Relaxed surfaces of CuGe4Ta16C8Se8 (R3m)

Miller indices refer to the conventional cell with roughly a = 6.6 Å, c = 46.5 Å. A slab's termination, or an adsorbate's site, needn't be the most stable one. Unless it was free, the lattice is the bulk crystal's, which may come from another functional.

A (0001) slab (8 C, 1 Cu, 4 Ge, 8 Se and 16 Ta atoms), relaxed in r2SCAN with the first 20 atoms held:
37
Lattice="6.6526 0 0 -3.3263 5.7613 0 0 0 28.0472" pbc="T T F"
Ta 0 0 10.53
Ta -1.637 2.896 10.541
Ta 1.637 2.896 10.541
Ta 0 5.731 10.541
C 0 1.917 11.686
C 3.326 1.92 11.672
C -1.667 4.803 11.686
C 1.667 4.803 11.686
Ta 1.662 0.959 12.81
Ta 4.991 0.959 12.81
Ta 0 3.841 12.822
Ta 3.326 3.842 12.81
Ge 0 0 14.679
Ge 3.326 0 14.682
Ge -1.663 2.881 14.682
Ge 1.663 2.881 14.682
Ta 1.664 0.961 16.548
Ta 4.988 0.961 16.548
Ta 3.326 3.84 16.548
Ta 0 3.841 16.556
Cu 0 0 7.658
Se 1.739 1.004 8.747
Se 4.914 1.004 8.747
Se 3.326 3.754 8.747
Se 0 3.841 8.757
C 0 1.919 17.691
C 3.326 1.92 17.69
C -1.664 4.802 17.691
C 1.664 4.802 17.691
Ta 0 0 18.846
Ta 3.326 0.003 18.848
Ta 1.665 2.879 18.848
Ta 4.987 2.879 18.848
Se 1.663 0.96 20.599
Se 4.99 0.96 20.599
Se 0 3.841 20.597
Se 3.326 3.841 20.599

A (0001) slab (8 C, 1 Cu, 4 Ge, 8 Se and 16 Ta atoms), relaxed in r2SCAN with the first 28 atoms held:
37
Lattice="6.6526 0 0 -3.3263 5.7613 0 0 0 28.0472" pbc="T T F"
Se 1.663 0.96 6.198
Se 4.99 0.96 6.198
Se 0 3.841 6.2
Se 3.326 3.841 6.198
Ta 3.326 0.003 7.949
Ta 1.665 2.879 7.949
Ta 4.987 2.879 7.949
Ta 0 0 7.951
C 0 1.919 9.107
C 3.326 1.92 9.108
C -1.664 4.802 9.107
C 1.664 4.802 9.107
Ta 1.664 0.961 10.249
Ta 4.988 0.961 10.249
Ta 0 3.841 10.241
Ta 3.326 3.84 10.249
Ge 0 0 12.118
Ge 3.326 0 12.115
Ge -1.663 2.881 12.115
Ge 1.663 2.881 12.115
Ta 1.662 0.959 13.987
Ta 4.991 0.959 13.987
Ta 0 3.841 13.975
Ta 3.326 3.842 13.987
C 0 1.917 15.112
C 3.326 1.92 15.126
C -1.667 4.803 15.112
C 1.667 4.803 15.112
Ta 0 0 16.24
Ta -1.633 2.898 16.248
Ta 1.633 2.898 16.248
Ta 0 5.727 16.248
Se 1.738 1.004 18.038
Se 4.914 1.004 18.038
Se 0 3.841 18.035
Se 3.326 3.754 18.038
Cu 0 0 19.123

A (0001) slab with O added as an adsorbate (8 C, 1 Cu, 4 Ge, 1 O, 8 Se and 16 Ta atoms), relaxed in r2SCAN with the first 28 atoms held:
38
Lattice="6.6526 0 0 -3.3263 5.7613 0 0 0 28.0472" pbc="T T F"
Se 1.663 0.96 6.198
Se 4.99 0.96 6.198
Se 0 3.841 6.2
Se 3.326 3.841 6.198
Ta 3.326 0.003 7.949
Ta 1.665 2.879 7.949
Ta 4.987 2.879 7.949
Ta 0 0 7.951
C 0 1.919 9.107
C 3.326 1.92 9.108
C -1.664 4.802 9.107
C 1.664 4.802 9.107
Ta 1.664 0.961 10.249
Ta 4.988 0.961 10.249
Ta 0 3.841 10.241
Ta 3.326 3.84 10.249
Ge 0 0 12.118
Ge 3.326 0 12.115
Ge -1.663 2.881 12.115
Ge 1.663 2.881 12.115
Ta 1.662 0.959 13.987
Ta 4.991 0.959 13.987
Ta 0 3.841 13.975
Ta 3.326 3.842 13.987
C 0 1.917 15.112
C 3.326 1.92 15.126
C -1.667 4.803 15.112
C 1.667 4.803 15.112
Ta -3.307 5.75 16.246
Ta -1.639 2.926 16.254
Ta 1.643 2.892 16.253
Ta -0.027 5.718 16.254
Se 4.948 0.984 17.903
Se 0.005 3.838 18.048
Se 1.708 0.982 18.053
Se 3.33 3.791 18.053
Cu -3.24 5.712 19.397
O 5.073 0.912 19.641

A (0001) slab with O added as an adsorbate (8 C, 1 Cu, 4 Ge, 1 O, 8 Se and 16 Ta atoms), relaxed in r2SCAN with the first 28 atoms held:
38
Lattice="6.6526 0 0 -3.3263 5.7613 0 0 0 28.0472" pbc="T T F"
Se 1.663 0.96 6.198
Se 4.99 0.96 6.198
Se 0 3.841 6.2
Se 3.326 3.841 6.198
Ta 3.326 0.003 7.949
Ta 1.665 2.879 7.949
Ta 4.987 2.879 7.949
Ta 0 0 7.951
C 0 1.919 9.107
C 3.326 1.92 9.108
C -1.664 4.802 9.107
C 1.664 4.802 9.107
Ta 1.664 0.961 10.249
Ta 4.988 0.961 10.249
Ta 0 3.841 10.241
Ta 3.326 3.84 10.249
Ge 0 0 12.118
Ge 3.326 0 12.115
Ge -1.663 2.881 12.115
Ge 1.663 2.881 12.115
Ta 1.662 0.959 13.987
Ta 4.991 0.959 13.987
Ta 0 3.841 13.975
Ta 3.326 3.842 13.987
C 0 1.917 15.112
C 3.326 1.92 15.126
C -1.667 4.803 15.112
C 1.667 4.803 15.112
Ta 0 0 16.241
Ta -1.66 2.882 16.249
Ta 1.66 2.882 16.249
Ta 0 5.758 16.249
Se 1.728 0.998 18.05
Se 4.924 0.998 18.05
Se 0 3.841 17.955
Se 3.326 3.766 18.05
Cu 0 0 19.195
O 0 3.841 19.621

A (0001) slab (8 C, 1 Cu, 4 Ge, 8 Se and 16 Ta atoms), relaxed in HSE06+D4 with the first 28 atoms held:
37
Lattice="6.6526 0 0 -3.3263 5.7613 0 0 0 28.0472" pbc="T T F"
Se 1.663 0.96 6.198
Se 4.99 0.96 6.198
Se 0 3.841 6.2
Se 3.326 3.841 6.198
Ta 3.326 0.003 7.949
Ta 1.665 2.879 7.949
Ta 4.987 2.879 7.949
Ta 0 0 7.951
C 0 1.919 9.107
C 3.326 1.92 9.108
C -1.664 4.802 9.107
C 1.664 4.802 9.107
Ta 1.664 0.961 10.249
Ta 4.988 0.961 10.249
Ta 0 3.841 10.241
Ta 3.326 3.84 10.249
Ge 0 0 12.118
Ge 3.326 0 12.115
Ge -1.663 2.881 12.115
Ge 1.663 2.881 12.115
Ta 1.662 0.959 13.987
Ta 4.991 0.959 13.987
Ta 0 3.841 13.975
Ta 3.326 3.842 13.987
C 0 1.917 15.112
C 3.326 1.92 15.126
C -1.667 4.803 15.112
C 1.667 4.803 15.112
Ta 0 0 16.23
Ta -1.631 2.899 16.234
Ta 1.631 2.899 16.234
Ta 0 5.724 16.234
Se 1.732 1 17.998
Se 4.92 1 17.998
Se 0 3.841 18.011
Se 3.326 3.761 17.998
Cu 0 0 19.167

A (0001) slab with O added as an adsorbate (8 C, 1 Cu, 4 Ge, 1 O, 8 Se and 16 Ta atoms), relaxed in HSE06+D4 with the first 28 atoms held:
38
Lattice="6.6526 0 0 -3.3263 5.7613 0 0 0 28.0472" pbc="T T F"
Se 1.663 0.96 6.198
Se 4.99 0.96 6.198
Se 0 3.841 6.2
Se 3.326 3.841 6.198
Ta 3.326 0.003 7.949
Ta 1.665 2.879 7.949
Ta 4.987 2.879 7.949
Ta 0 0 7.951
C 0 1.919 9.107
C 3.326 1.92 9.108
C -1.664 4.802 9.107
C 1.664 4.802 9.107
Ta 1.664 0.961 10.249
Ta 4.988 0.961 10.249
Ta 0 3.841 10.241
Ta 3.326 3.84 10.249
Ge 0 0 12.118
Ge 3.326 0 12.115
Ge -1.663 2.881 12.115
Ge 1.663 2.881 12.115
Ta 1.662 0.959 13.987
Ta 4.991 0.959 13.987
Ta 0 3.841 13.975
Ta 3.326 3.842 13.987
C 0 1.917 15.112
C 3.326 1.92 15.126
C -1.667 4.803 15.112
C 1.667 4.803 15.112
Ta -1.638 2.936 16.241
Ta 1.641 2.893 16.237
Ta -3.296 5.744 16.233
Ta -0.036 5.712 16.241
Se 4.959 0.978 17.865
Se 1.703 0.981 18.016
Se 0.004 3.839 18.022
Se 3.328 3.796 18.016
Cu -3.186 5.68 19.477
O 5.088 0.904 19.572
